Relaxed surfaces of BaAs4Ta6Re4 (P4/mmm)

Miller indices refer to the conventional cell with roughly a = 4.6 Å, c = 13.6 Å. A slab's termination, or an adsorbate's site, needn't be the most stable one. Unless it was free, the lattice is the bulk crystal's, which may come from another functional.

A (001) slab (8 As, 2 Ba, 8 Re and 12 Ta atoms), relaxed in r2SCAN+rVV10:
30
Lattice="6.5659 0 0 0 6.5659 0 0 0 29.1715" pbc="T T F"
Ba 0 0 8.134
As 1.654 1.654 10.22
As 4.912 1.654 10.22
As 1.654 4.912 10.22
As 4.912 4.912 10.22
Ta 3.283 0 11.516
Ta 0 3.283 11.516
Ta 3.283 3.283 11.52
Ta 0 0 11.602
Re 1.645 1.645 13.051
Re 4.921 1.645 13.051
Re 1.645 4.921 13.051
Re 4.921 4.921 13.051
Ta 0 0 14.583
Ta 3.283 0 14.586
Ta 0 3.283 14.586
Ta 3.283 3.283 14.588
Re 1.638 1.638 16.12
Re 4.928 1.638 16.12
Re 1.638 4.928 16.12
Re 4.928 4.928 16.12
Ta 3.283 3.283 17.569
Ta 0 0 17.651
Ta 3.283 0 17.656
Ta 0 3.283 17.656
As 1.629 1.629 18.952
As 4.937 1.629 18.952
As 1.629 4.937 18.952
As 4.937 4.937 18.952
Ba 3.283 3.283 21.038

A (001) slab with As4Ba2 beyond the crystal's formula (12 As, 4 Ba, 8 Re and 12 Ta atoms), relaxed in r2SCAN+rVV10:
36
Lattice="4.6428 0 0 0 9.2856 0 0 0 33.8468" pbc="T T F"
As 0 2.325 7.849
As 2.321 2.32 9.084
Ba 0 0.148 10.201
Ba 0 4.497 10.203
As 0 6.965 12.527
As 2.321 0 12.568
As 0 2.322 12.627
As 2.321 4.643 12.568
Ta 2.321 6.965 13.82
Ta 2.321 2.322 13.88
Ta 0 4.665 13.893
Ta 0 9.264 13.893
Re 2.321 0.003 15.392
Re 0 2.321 15.407
Re 2.321 4.64 15.393
Re 0 6.964 15.388
Ta 0 0 16.923
Ta 2.321 2.321 16.94
Ta 0 4.643 16.923
Ta 2.321 6.964 16.907
Re 0 6.964 18.44
Re 0 2.321 18.459
Re 2.321 4.646 18.454
Re 2.321 9.283 18.454
Ta 0 0.022 19.954
Ta 2.321 2.321 20.026
Ta 0 4.62 19.954
Ta 2.321 6.964 19.967
As 0 6.964 21.219
As 2.321 0 21.279
As 0 2.321 21.32
As 2.321 4.642 21.279
Ba 0 4.789 23.644
Ba 0 9.138 23.646
As 2.321 6.966 24.763
As 0 6.961 25.998
